Relaxed structures from a DFT study of one Ne atom in amorphous SiO2 of ordinary density, built by bond switching

They can include metastable forms, forms that only their symmetry keeps from distorting, and reference structures, such as a clean host or a free molecule. Many lattices were held, and may come from another functional. Learned potentials proposed many of the starting structures, and made any amorphous part.

A cell of the film with one added Ne (1 Ne, 72 O and 36 Si atoms), relaxed in r2SCAN+rVV10:
109
Lattice="11.4902 0.0023 0.0494 0.0017 11.7105 0.0344 0.0495 0.0341 11.5699" pbc="T T T"
O 4.955 4.172 0.239
O 2.563 5.833 0.206
Si 6.044 7.626 0.233
O 0.743 7.674 0.251
Si 1.25 2.074 0.352
Si 4.322 2.677 0.385
O 2.734 2.685 0.628
O 1.287 0.518 0.825
O 5.081 6.685 1.123
O 0.194 2.998 1.175
Si 8.131 4.206 1.151
Si 1.549 6.612 1.209
O 7.07 8.403 1.169
Si 6.794 1.521 1.45
Si 5.328 5.144 1.494
O 5.228 2.005 1.587
O 7.915 2.672 1.573
O 9.611 4.686 1.56
O 6.917 5.031 1.857
O 0.584 5.517 1.917
Si 11.08 4.245 2.086
O 9.268 9.265 2.056
O 2.401 7.46 2.318
Si 1.235 11.526 2.309
Si 7.816 8.723 2.537
O 2.156 10.184 2.471
O 11.181 11.066 2.593
O 7.134 0.539 2.66
O 4.344 4.692 2.667
O 0.177 8.483 2.811
Si 10.542 9.62 2.959
Si 1.753 8.724 3.103
O 1.705 0.969 3.295
O 7.064 9.824 3.437
O 7.887 7.423 3.495
O 10.874 3.804 3.639
Si 7.152 11.325 4.008
O 3.394 2.796 4.235
Si 4.183 4.199 4.183
O 10.088 9.623 4.498
Si 2.438 1.559 4.6
O 8.347 3.761 4.561
O 1.979 8.753 4.697
O 5.669 4.029 4.787
Si 9.921 3.612 4.94
O 3.303 5.349 4.883
O 5.835 11.586 4.895
O 8.487 11.584 4.911
O 9.825 6.885 5.09
Si 8.222 7.161 5.051
O 3.283 0.37 5.268
Si 7.105 4.321 5.455
Si 9.81 10.829 5.517
O 1.296 2.05 5.633
O 10.125 2.187 5.639
O 7.35 5.914 5.605
O 0.881 6.233 5.668
O 4.174 9.617 5.679
O 11.181 11.661 5.721
Si 4.539 11.201 5.762
O 7.835 8.403 6.015
O 10.359 4.617 6.133
Si 2.407 5.891 6.101
Si 10.818 6.16 6.14
Si 2.816 8.821 6.086
Si 11.404 1.446 6.266
O 3.076 7.296 6.586
O 7.118 3.585 6.898
O 9.563 10.165 6.962
O 2.397 4.722 7.211
Si 8.27 9.273 7.311
O 2.039 9.601 7.292
O 4.809 11.492 7.333
O 10.582 6.817 7.596
O 7.145 10.362 7.637
O 4.628 3.353 7.704
O 11.445 1.527 7.887
Si 6.174 3.376 8.19
Si 3.131 3.683 8.214
O 2.407 2.255 8.311
Si 5.706 10.557 8.299
O 5.109 9.056 8.478
O 8.605 8.329 8.565
Si 9.53 7.025 8.807
Si 1.178 1.394 8.907
O 8.573 5.746 8.94
Si 1.747 9.945 8.862
O 6.644 2.021 8.965
O 1.541 11.531 9.045
O 6.266 4.641 9.188
O 0.495 9.089 9.452
O 3.082 4.444 9.647
O 1.387 6.557 9.561
O 3.948 6.954 9.681
O 5.792 11.32 9.709
Si 4.278 8.538 9.765
O 2.966 9.469 9.825
Ne 9.33 11.265 9.865
Si 7.419 5.394 10.012
Si 6.049 1.114 10.178
Si 2.775 5.939 10.161
O 10.358 7.197 10.179
Si 0.403 7.67 10.247
O 0.85 2.038 10.361
O 4.655 1.843 10.613
O 6.874 6.747 10.711
O 8.035 4.399 11.12
O 5.17 8.766 11.086
O 6.982 0.977 11.501

A cell of the film with one added Ne (1 Ne, 72 O and 36 Si atoms), relaxed in r2SCAN+rVV10:
109
Lattice="11.4902 0.0023 0.0494 0.0017 11.7105 0.0344 0.0495 0.0341 11.5699" pbc="T T T"
O 4.952 4.177 0.242
O 2.561 5.837 0.211
Si 6.042 7.629 0.236
O 0.741 7.679 0.255
Si 1.247 2.077 0.357
Si 4.319 2.682 0.388
O 2.731 2.69 0.632
O 1.288 0.522 0.83
O 5.081 6.689 1.129
O 0.191 3.001 1.179
Si 8.128 4.207 1.156
Si 1.546 6.616 1.214
O 7.069 8.408 1.171
Si 6.792 1.523 1.452
Si 5.325 5.147 1.498
O 5.227 2.009 1.589
O 7.915 2.672 1.576
O 9.607 4.689 1.564
O 6.913 5.031 1.863
O 0.581 5.521 1.92
Si 11.077 4.248 2.09
O 9.265 9.273 2.059
O 2.397 7.463 2.323
Si 1.233 11.531 2.314
Si 7.814 8.728 2.54
O 2.153 10.188 2.477
O 11.18 11.072 2.599
O 7.131 0.54 2.661
O 4.34 4.697 2.67
O 0.173 8.489 2.814
Si 10.539 9.626 2.963
Si 1.749 8.728 3.108
O 1.703 0.974 3.299
O 7.061 9.826 3.442
O 7.888 7.426 3.497
O 10.872 3.807 3.643
Si 7.149 11.328 4.01
O 3.39 2.802 4.241
Si 4.181 4.204 4.187
O 10.084 9.628 4.503
Si 2.435 1.564 4.605
O 8.345 3.764 4.564
O 1.975 8.757 4.703
O 5.668 4.031 4.788
Si 9.919 3.615 4.944
O 3.304 5.355 4.889
O 5.831 11.59 4.897
O 8.483 11.588 4.914
O 9.822 6.89 5.096
Si 8.22 7.165 5.053
O 3.281 0.375 5.273
Si 7.103 4.324 5.458
Si 9.806 10.833 5.522
O 1.293 2.054 5.638
O 10.123 2.192 5.645
O 7.347 5.918 5.606
O 0.878 6.237 5.67
O 4.171 9.621 5.681
O 11.177 11.664 5.726
Si 4.536 11.205 5.765
O 7.83 8.407 6.016
O 10.356 4.622 6.136
Si 2.405 5.896 6.105
Si 10.816 6.164 6.144
Si 2.813 8.827 6.09
Si 11.401 1.45 6.271
O 3.071 7.302 6.593
O 7.115 3.589 6.9
O 9.559 10.169 6.966
O 2.393 4.726 7.216
Si 8.265 9.275 7.313
O 2.039 9.608 7.296
O 4.806 11.495 7.336
O 10.581 6.819 7.601
O 7.142 10.364 7.643
O 4.624 3.359 7.707
O 11.442 1.53 7.892
Si 6.17 3.381 8.193
Si 3.128 3.687 8.218
O 2.403 2.259 8.315
Si 5.702 10.56 8.303
O 5.105 9.058 8.482
O 8.601 8.33 8.566
Si 9.527 7.028 8.811
Si 1.175 1.398 8.912
O 8.573 5.747 8.946
Si 1.745 9.95 8.867
O 6.639 2.025 8.967
O 1.538 11.534 9.052
O 6.264 4.646 9.19
O 0.495 9.09 9.453
O 1.383 6.558 9.567
O 3.079 4.447 9.652
O 3.944 6.957 9.685
O 5.787 11.324 9.712
Si 4.275 8.54 9.769
O 2.963 9.472 9.83
Si 7.417 5.396 10.017
Si 6.044 1.118 10.18
Si 2.771 5.942 10.166
O 10.354 7.203 10.183
Si 0.4 7.674 10.251
O 0.847 2.041 10.366
O 4.651 1.847 10.616
O 6.873 6.75 10.715
O 8.03 4.4 11.125
O 5.168 8.768 11.089
Ne 10.192 11.237 11.066
O 6.98 0.981 11.502

A cell of the film with one added Ne (1 Ne, 72 O and 36 Si atoms), relaxed in r2SCAN+rVV10:
109
Lattice="11.4902 0.0023 0.0494 0.0017 11.7105 0.0344 0.0495 0.0341 11.5699" pbc="T T T"
O 4.968 4.177 0.224
O 2.585 5.833 0.2
Si 6.072 7.617 0.223
O 0.758 7.666 0.248
Si 1.273 2.066 0.351
Si 4.344 2.679 0.38
O 2.757 2.676 0.631
O 1.306 0.509 0.822
Si 8.159 4.195 1.142
O 5.11 6.682 1.12
O 0.217 2.991 1.171
Si 1.568 6.607 1.206
O 7.089 8.407 1.159
Ne 4.573 10.935 1.152
Si 6.822 1.52 1.442
Si 5.351 5.139 1.485
O 5.264 2.025 1.582
O 7.956 2.66 1.561
O 9.636 4.684 1.554
O 6.939 5.014 1.845
O 0.61 5.508 1.916
Si 11.103 4.237 2.083
O 9.284 9.265 2.055
O 2.417 7.458 2.314
Si 1.249 11.522 2.309
Si 7.83 8.722 2.531
O 2.166 10.179 2.478
O 11.196 11.064 2.594
O 7.153 0.537 2.653
O 4.366 4.69 2.659
O 0.191 8.478 2.808
Si 10.557 9.616 2.959
Si 1.765 8.717 3.104
O 1.719 0.969 3.29
O 7.076 9.821 3.431
O 7.9 7.42 3.487
O 10.895 3.795 3.635
Si 7.168 11.323 4.001
O 3.411 2.794 4.227
Si 4.204 4.195 4.174
O 10.105 9.618 4.499
Si 2.455 1.558 4.594
O 8.367 3.753 4.555
O 1.992 8.745 4.698
O 5.69 4.02 4.778
Si 9.941 3.606 4.937
O 3.325 5.345 4.877
O 5.851 11.585 4.888
O 8.503 11.58 4.905
Si 8.241 7.155 5.041
O 9.843 6.877 5.076
O 3.3 0.367 5.26
Si 7.125 4.313 5.448
Si 9.826 10.826 5.515
O 1.315 2.047 5.63
O 10.145 2.184 5.641
O 7.369 5.907 5.595
O 0.9 6.226 5.659
O 4.19 9.614 5.671
O 11.198 11.656 5.719
Si 4.555 11.199 5.754
O 7.856 8.395 6.008
O 10.376 4.615 6.128
Si 2.427 5.886 6.094
Si 10.836 6.157 6.129
Si 2.834 8.817 6.083
Si 11.424 1.441 6.265
O 3.094 7.291 6.583
O 7.137 3.578 6.891
O 9.576 10.165 6.961
O 2.416 4.716 7.204
Si 8.284 9.267 7.304
O 2.062 9.595 7.292
O 4.823 11.49 7.325
O 10.599 6.82 7.583
O 7.157 10.354 7.629
O 4.647 3.353 7.698
O 11.469 1.518 7.885
Si 6.193 3.369 8.183
Si 3.15 3.678 8.207
O 2.43 2.248 8.304
Si 5.718 10.552 8.29
O 5.119 9.05 8.462
O 8.618 8.323 8.559
Si 9.548 7.022 8.797
Si 1.204 1.387 8.904
O 8.598 5.737 8.928
Si 1.77 9.939 8.863
O 6.657 2.012 8.957
O 1.568 11.524 9.045
O 6.291 4.633 9.183
O 0.517 9.084 9.451
O 3.095 4.436 9.642
O 1.404 6.55 9.558
O 3.966 6.941 9.666
O 5.805 11.313 9.703
Si 4.297 8.524 9.751
O 2.987 9.457 9.826
Si 7.447 5.382 10.005
Si 6.064 1.107 10.172
Si 2.792 5.932 10.155
O 10.376 7.193 10.169
Si 0.42 7.664 10.243
O 0.877 2.031 10.359
O 4.673 1.838 10.611
O 6.908 6.734 10.709
O 8.065 4.386 11.11
O 5.2 8.748 11.064
O 7.001 0.971 11.493

A cell of the film with one added Ne (1 Ne, 72 O and 36 Si atoms), relaxed in r2SCAN+rVV10:
109
Lattice="11.4902 0.0023 0.0494 0.0017 11.7105 0.0344 0.0495 0.0341 11.5699" pbc="T T T"
O 2.543 5.838 0.22
Si 6.033 7.625 0.24
O 4.934 4.172 0.253
O 0.721 7.678 0.267
Si 1.23 2.074 0.366
Si 4.301 2.677 0.402
O 2.713 2.685 0.648
O 1.266 0.518 0.837
O 5.07 6.685 1.131
O 0.173 2.998 1.186
Si 8.11 4.199 1.169
Si 1.527 6.614 1.223
O 7.056 8.406 1.177
Si 6.775 1.517 1.464
Si 5.31 5.145 1.507
O 5.21 2.004 1.602
O 7.899 2.665 1.592
O 9.589 4.685 1.573
O 6.896 5.025 1.876
O 0.563 5.517 1.929
Si 11.059 4.244 2.098
O 9.251 9.272 2.068
O 2.38 7.46 2.333
Si 1.217 11.527 2.322
Si 7.8 8.722 2.547
O 2.137 10.184 2.485
O 11.164 11.07 2.612
O 7.116 0.53 2.668
O 4.323 4.699 2.681
O 0.157 8.486 2.825
Si 10.523 9.623 2.974
Si 1.732 8.725 3.118
O 1.69 0.971 3.306
O 7.876 7.419 3.501
O 7.045 9.817 3.451
O 10.855 3.801 3.65
Si 7.132 11.319 4.02
O 3.371 2.802 4.248
Si 4.165 4.203 4.196
O 10.068 9.624 4.514
Si 2.419 1.563 4.612
O 8.328 3.76 4.572
O 1.957 8.756 4.713
O 5.652 4.024 4.796
O 3.291 5.354 4.901
O 5.813 11.584 4.902
O 8.463 11.579 4.929
Si 9.902 3.61 4.952
O 9.803 6.892 5.114
Si 8.2 7.163 5.061
O 3.265 0.376 5.283
Si 7.086 4.32 5.466
Si 9.787 10.825 5.537
O 1.273 2.05 5.643
O 7.33 5.914 5.613
O 10.105 2.186 5.653
O 0.862 6.232 5.673
O 4.151 9.62 5.692
O 11.157 11.658 5.745
Si 4.519 11.203 5.773
O 7.801 8.41 6.014
O 10.34 4.617 6.142
Si 2.387 5.895 6.114
Si 2.793 8.825 6.102
Si 10.801 6.159 6.153
Si 11.383 1.446 6.281
O 3.051 7.3 6.604
O 7.099 3.586 6.909
O 9.539 10.155 6.979
O 2.374 4.725 7.224
Si 8.242 9.263 7.32
O 2.019 9.604 7.309
O 4.794 11.495 7.342
O 10.576 6.805 7.616
O 4.608 3.362 7.715
O 7.127 10.357 7.662
O 11.429 1.533 7.901
Si 6.153 3.38 8.202
Si 3.111 3.688 8.226
O 2.392 2.257 8.322
Si 5.684 10.558 8.312
O 5.082 9.058 8.486
O 8.572 8.299 8.559
Si 9.514 7.012 8.819
Si 1.163 1.398 8.92
Si 1.729 9.949 8.88
O 6.619 2.025 8.979
O 8.572 5.723 8.963
O 1.527 11.535 9.059
O 6.249 4.646 9.199
O 0.475 9.096 9.47
O 1.364 6.562 9.578
O 3.059 4.447 9.661
O 3.926 6.954 9.692
O 5.765 11.323 9.722
Si 4.258 8.537 9.776
O 2.946 9.468 9.843
Si 7.406 5.387 10.028
Si 6.023 1.116 10.191
Si 2.752 5.942 10.175
O 10.335 7.207 10.192
Si 0.381 7.676 10.263
O 0.835 2.04 10.374
O 4.63 1.844 10.629
O 6.87 6.746 10.722
Ne 8.848 10.402 10.669
O 8.007 4.387 11.139
O 5.16 8.764 11.091
O 6.959 0.979 11.512

A cell of the film with one added Ne (1 Ne, 72 O and 36 Si atoms), relaxed in r2SCAN+rVV10:
109
Lattice="11.6134 0.1651 0.2211 0.1657 11.8812 -0.0289 0.2211 -0.0281 11.6669" pbc="T T T"
Si 5.818 10.81 0.419
O 10.492 6.22 0.667
Si 1.107 9.688 0.944
Si 11.578 2.871 1.023
O 11.663 8.632 1.044
Si 9.507 5.039 1.122
O 7.239 11.138 1.108
O 4.467 2.231 1.182
O 11.238 1.316 1.257
O 6.415 4.353 1.521
O 2.497 9.095 1.453
O 1.351 3.076 1.55
O 4.803 10.327 1.565
O 10.411 3.806 1.654
O 0.61 10.755 2.046
O 9.692 11.356 1.952
O 8.555 5.638 2.298
Si 8.158 11.664 2.311
Si 10.924 0.18 2.352
Si 3.769 9.392 2.38
O 7.827 1.387 2.539
O 4.348 7.905 2.67
Si 4.242 2.096 2.765
Si 7.158 4.985 2.819
O 3.366 0.759 3.024
Si 1.771 3.555 3.042
O 1.513 5.137 3.173
O 3.36 3.355 3.258
O 6.159 6.038 3.499
O 6.589 8.614 3.54
O 5.584 2.02 3.658
O 11.511 7.335 3.724
Si 5.478 7.476 3.74
O 7.776 10.909 3.704
O 10.897 0.836 3.827
Si 7.188 2.188 3.8
O 7.528 3.766 3.816
O 9.149 8.653 3.829
O 3.385 10.175 3.772
O 0.942 2.679 4.136
Si 1.038 6.249 4.225
Si 7.775 9.395 4.268
Si 3.209 11.713 4.284
Si 10.18 7.693 4.582
Si 0.353 1.259 4.673
O 2.235 7.196 4.749
O 1.548 0.171 4.848
O 7.848 1.531 5.112
O 9.527 6.265 5.084
O 4.827 7.524 5.216
O 4.076 0.241 5.486
O 0.361 5.46 5.482
Si 3.38 7.298 5.892
O 10.684 8.47 5.92
O 7.504 9.303 5.861
Si 10.434 5.509 6.227
O 11.177 1.645 6.285
O 10.024 4.002 6.512
O 3.389 5.854 6.634
Si 7.678 1.151 6.671
Si 4.836 0.368 6.901
O 3.114 8.54 6.921
O 6.096 1.413 6.96
O 8.127 11.485 7.037
Si 7.127 10.208 7.15
O 5.601 10.77 7.144
Si 10.262 2.581 7.245
Si 10.845 7.957 7.443
O 8.776 1.988 7.506
O 10.321 6.421 7.569
O 0.781 7.822 7.641
O 4.091 3.573 7.862
O 3.824 0.914 8.034
Si 3.848 5.162 8.01
Si 2.045 8.684 8.14
O 9.969 8.944 8.355
O 5.204 5.908 8.514
O 7.244 9.371 8.505
O 1.568 10.185 8.542
O 11.021 2.748 8.657
Si 3.582 2.332 8.785
O 2.004 2.561 8.944
O 2.717 5.422 9.159
Si 0.556 2.142 9.482
O 2.667 8.047 9.487
O 0.581 0.548 9.687
Si 0.816 10.848 9.836
Si 5.651 6.198 10.048
Si 7.224 8.862 10.028
Si 10.154 9.096 9.952
O 6.788 7.322 10.068
O 4.335 2.344 10.219
O 10.9 10.493 10.228
Si 2.802 6.626 10.253
O 11.088 7.846 10.393
O 6.309 4.87 10.638
O 8.709 9.043 10.654
Ne 9.242 1.106 10.825
O 0.285 2.909 10.879
O 4.301 6.582 10.896
O 6.188 9.649 10.961
O 1.581 10.414 11.195
O 5.363 0.207 11.318
O 6.783 2.468 11.317
O 1.585 6.474 11.302
Si 5.291 1.809 11.408
O 8.737 4.406 11.628
Si 7.157 4.007 11.68
Si 11.731 7.293 11.772

A cell of the film with one added Ne (1 Ne, 72 O and 36 Si atoms), relaxed in r2SCAN+rVV10:
109
Lattice="11.6134 0.1651 0.2211 0.1657 11.8812 -0.0289 0.2211 -0.0281 11.6669" pbc="T T T"
Si 5.829 10.807 0.426
O 10.494 6.238 0.671
Si 1.113 9.702 0.947
Si 11.563 2.878 1.028
Si 9.507 5.06 1.121
O 11.666 8.647 1.055
O 7.251 11.124 1.118
O 4.494 2.233 1.187
O 11.201 1.326 1.256
O 6.417 4.366 1.51
O 2.503 9.107 1.456
O 1.34 3.065 1.56
O 4.812 10.327 1.571
O 10.407 3.826 1.656
O 0.622 10.778 2.043
O 9.696 11.343 1.98
O 8.55 5.659 2.294
Si 8.16 11.654 2.326
Si 10.922 0.188 2.36
Si 3.774 9.395 2.385
O 7.827 1.377 2.546
O 4.345 7.905 2.676
Si 4.253 2.103 2.767
Si 7.159 4.991 2.812
O 3.378 0.764 3.027
Si 1.772 3.556 3.045
O 3.362 3.361 3.249
O 1.51 5.137 3.173
O 6.153 6.03 3.503
O 6.588 8.604 3.548
O 5.589 2.035 3.669
O 11.507 7.333 3.726
Si 5.474 7.47 3.746
O 7.767 10.904 3.72
O 10.906 0.847 3.832
Si 7.195 2.192 3.802
O 7.546 3.767 3.795
O 9.146 8.651 3.837
O 3.393 10.18 3.777
O 0.952 2.685 4.15
Si 1.035 6.248 4.227
Si 7.77 9.388 4.278
Si 3.22 11.718 4.288
Si 10.177 7.69 4.587
Si 0.363 1.264 4.681
O 2.232 7.195 4.75
O 1.558 0.176 4.85
O 7.854 1.544 5.118
O 9.523 6.262 5.089
O 4.823 7.516 5.221
O 4.087 0.247 5.489
O 0.359 5.46 5.485
Si 3.375 7.297 5.896
O 10.683 8.465 5.926
O 7.499 9.295 5.87
Si 10.432 5.506 6.232
O 11.187 1.644 6.293
O 10.027 3.998 6.514
Ne 6.9 4.447 6.584
O 3.379 5.853 6.641
Si 7.684 1.153 6.674
Si 4.842 0.373 6.907
O 3.11 8.541 6.923
O 6.103 1.416 6.968
O 8.129 11.483 7.032
Si 7.127 10.208 7.155
O 5.603 10.773 7.154
Si 10.27 2.58 7.25
Si 10.846 7.953 7.449
O 8.786 1.983 7.513
O 10.319 6.417 7.575
O 0.782 7.816 7.646
O 4.097 3.58 7.874
O 3.827 0.92 8.037
Si 3.844 5.168 8.018
Si 2.043 8.684 8.144
O 9.974 8.944 8.36
O 5.195 5.926 8.517
O 7.249 9.374 8.512
O 1.56 10.184 8.543
O 11.031 2.756 8.659
Si 3.592 2.336 8.795
O 2.014 2.566 8.964
O 2.715 5.426 9.171
Si 0.561 2.149 9.489
O 2.671 8.052 9.491
O 0.582 0.554 9.689
Si 0.813 10.853 9.837
Si 5.651 6.201 10.05
Si 7.229 8.86 10.033
Si 10.158 9.103 9.957
O 6.793 7.32 10.072
O 4.354 2.342 10.224
O 10.893 10.507 10.23
Si 2.806 6.632 10.262
O 11.104 7.864 10.399
O 6.308 4.865 10.625
O 8.714 9.039 10.66
O 0.281 2.916 10.884
O 4.305 6.586 10.903
O 6.193 9.647 10.966
O 1.581 10.418 11.193
O 5.383 0.207 11.325
O 6.807 2.469 11.316
O 1.591 6.487 11.316
Si 5.314 1.81 11.412
O 8.741 4.428 11.623
Si 7.164 4.015 11.672
Si 11.738 7.309 11.781

A cell of the film with one added Ne (1 Ne, 72 O and 36 Si atoms), relaxed in r2SCAN+rVV10:
109
Lattice="11.6134 0.1651 0.2211 0.1657 11.8812 -0.0289 0.2211 -0.0281 11.6669" pbc="T T T"
Si 5.824 10.812 0.417
O 10.475 6.244 0.678
Si 1.11 9.698 0.946
Si 11.573 2.882 1.024
Si 9.499 5.055 1.13
O 11.661 8.646 1.051
O 7.245 11.147 1.105
O 4.486 2.241 1.184
O 11.223 1.329 1.256
O 2.5 9.102 1.455
O 1.349 3.079 1.553
O 6.436 4.308 1.567
O 4.815 10.316 1.563
O 10.41 3.823 1.651
O 0.619 10.772 2.043
O 9.696 11.358 1.961
O 8.553 5.639 2.32
Si 8.161 11.666 2.314
Si 10.926 0.19 2.354
Si 3.775 9.389 2.381
O 7.832 1.389 2.55
O 4.347 7.899 2.676
Si 4.256 2.103 2.766
Si 7.168 4.972 2.853
O 3.387 0.761 3.022
Si 1.776 3.559 3.043
O 1.52 5.141 3.173
O 3.365 3.358 3.256
O 6.155 6.026 3.515
O 6.595 8.6 3.535
O 5.593 2.031 3.668
O 11.522 7.341 3.728
Si 5.479 7.47 3.746
O 7.773 10.901 3.7
O 10.907 0.843 3.83
Si 7.197 2.185 3.817
O 9.153 8.649 3.827
O 3.398 10.177 3.771
O 7.547 3.762 3.859
O 0.95 2.685 4.14
Si 1.048 6.253 4.228
Si 7.776 9.388 4.264
Si 3.228 11.716 4.282
Si 10.185 7.691 4.581
Si 0.367 1.262 4.674
O 1.566 0.177 4.841
O 2.246 7.196 4.756
O 7.852 1.504 5.119
O 9.538 6.259 5.08
O 4.833 7.531 5.224
O 4.093 0.242 5.487
O 0.373 5.463 5.485
Si 3.388 7.306 5.903
O 10.678 8.469 5.922
O 7.502 9.301 5.856
Si 10.445 5.504 6.224
O 11.198 1.638 6.291
O 10.044 3.993 6.497
Si 7.69 1.136 6.681
O 3.403 5.866 6.654
Si 4.846 0.367 6.907
O 3.114 8.549 6.928
O 6.109 1.408 6.974
O 8.132 11.47 7.057
Si 10.277 2.577 7.242
Si 7.127 10.194 7.154
O 5.605 10.766 7.154
Si 10.843 7.953 7.443
O 8.794 1.977 7.502
O 10.326 6.414 7.567
O 0.78 7.826 7.636
O 4.091 3.578 7.868
O 3.829 0.917 8.034
Si 3.852 5.167 8.03
Si 2.039 8.691 8.141
O 9.967 8.939 8.356
Ne 8.057 4.757 8.482
O 7.238 9.335 8.498
O 1.559 10.192 8.54
O 5.208 5.901 8.551
O 11.029 2.757 8.655
Si 3.589 2.333 8.789
O 2.011 2.559 8.954
O 2.715 5.426 9.175
Si 0.558 2.149 9.485
O 2.65 8.054 9.492
O 0.572 0.555 9.693
Si 0.809 10.854 9.836
Si 7.223 8.853 10.03
Si 10.152 9.1 9.952
Si 5.635 6.203 10.089
O 6.787 7.313 10.103
O 4.347 2.347 10.22
O 10.891 10.502 10.226
Si 2.789 6.636 10.263
O 11.092 7.858 10.397
O 6.26 4.879 10.717
O 8.708 9.041 10.653
O 0.285 2.92 10.88
O 4.282 6.61 10.916
O 6.193 9.662 10.95
O 1.577 10.418 11.192
O 5.361 0.21 11.324
O 6.799 2.466 11.314
O 1.573 6.478 11.313
Si 5.302 1.813 11.409
O 8.724 4.431 11.636
Si 7.153 4.004 11.71
Si 11.724 7.307 11.782

A cell of the film with one added Ne (1 Ne, 72 O and 36 Si atoms), relaxed in r2SCAN+rVV10:
109
Lattice="11.6134 0.1651 0.2211 0.1657 11.8812 -0.0289 0.2211 -0.0281 11.6669" pbc="T T T"
Si 5.824 10.81 0.428
O 10.506 6.228 0.666
Si 1.115 9.697 0.938
Si 11.565 2.87 1.033
O 11.67 8.64 1.046
Si 9.511 5.055 1.12
O 7.243 11.135 1.122
O 4.483 2.236 1.198
O 11.197 1.32 1.258
O 6.433 4.349 1.528
Ne 3.728 5.338 1.469
O 2.504 9.103 1.452
O 1.339 3.05 1.572
O 4.807 10.331 1.574
O 10.407 3.819 1.657
O 0.619 10.77 2.034
O 9.69 11.338 1.973
O 8.561 5.653 2.3
Si 8.158 11.659 2.327
Si 10.917 0.177 2.357
Si 3.771 9.394 2.385
O 7.832 1.383 2.552
O 4.35 7.906 2.671
Si 4.245 2.089 2.78
Si 7.169 4.99 2.823
O 3.379 0.743 3.029
Si 1.757 3.535 3.064
O 1.492 5.115 3.188
O 3.343 3.326 3.291
O 6.161 6.038 3.499
O 6.588 8.615 3.547
O 5.589 2.026 3.672
O 11.506 7.328 3.729
Si 5.479 7.476 3.742
O 7.771 10.909 3.722
O 10.896 0.824 3.835
Si 7.194 2.194 3.808
O 7.54 3.771 3.82
O 9.144 8.648 3.833
O 3.386 10.168 3.781
O 0.925 2.669 4.161
Si 1.031 6.24 4.232
Si 7.772 9.393 4.278
Si 3.211 11.706 4.293
Si 10.173 7.686 4.585
Si 0.345 1.244 4.688
O 2.237 7.183 4.74
O 1.548 0.163 4.853
O 7.855 1.543 5.123
O 9.523 6.257 5.088
O 4.826 7.521 5.216
O 4.073 0.242 5.497
O 0.357 5.466 5.5
Si 3.378 7.296 5.887
O 10.669 8.467 5.923
O 7.502 9.298 5.872
Si 10.428 5.506 6.237
O 11.167 1.625 6.3
O 10.029 3.995 6.518
O 3.392 5.854 6.635
Si 7.679 1.156 6.678
Si 4.836 0.371 6.91
O 3.102 8.544 6.906
O 6.096 1.416 6.965
O 8.129 11.488 7.034
Si 7.129 10.212 7.156
O 5.602 10.772 7.152
Si 10.262 2.577 7.256
Si 10.835 7.956 7.446
O 8.774 1.991 7.522
O 10.306 6.421 7.576
O 0.773 7.822 7.632
O 4.096 3.574 7.87
O 3.827 0.917 8.046
Si 3.861 5.165 8.009
Si 2.033 8.694 8.124
O 9.969 8.948 8.361
O 5.225 5.904 8.502
O 7.252 9.388 8.517
O 1.552 10.195 8.525
O 11.028 2.752 8.663
Si 3.589 2.336 8.798
O 2.011 2.569 8.962
O 2.733 5.436 9.161
Si 0.561 2.149 9.492
O 2.655 8.068 9.473
O 0.584 0.554 9.692
Si 0.816 10.854 9.831
Si 5.665 6.211 10.035
Si 7.235 8.867 10.035
Si 10.159 9.103 9.957
O 6.815 7.322 10.056
O 4.344 2.348 10.232
Si 2.812 6.651 10.24
O 10.898 10.505 10.231
O 11.1 7.858 10.393
O 6.295 4.882 10.655
O 8.718 9.048 10.665
O 0.286 2.913 10.89
O 4.318 6.64 10.86
O 6.195 9.645 10.973
O 1.589 10.412 11.182
O 5.375 0.211 11.329
O 6.795 2.475 11.319
O 1.602 6.491 11.299
Si 5.303 1.814 11.421
O 8.74 4.43 11.623
Si 7.162 4.017 11.682
Si 11.744 7.303 11.772
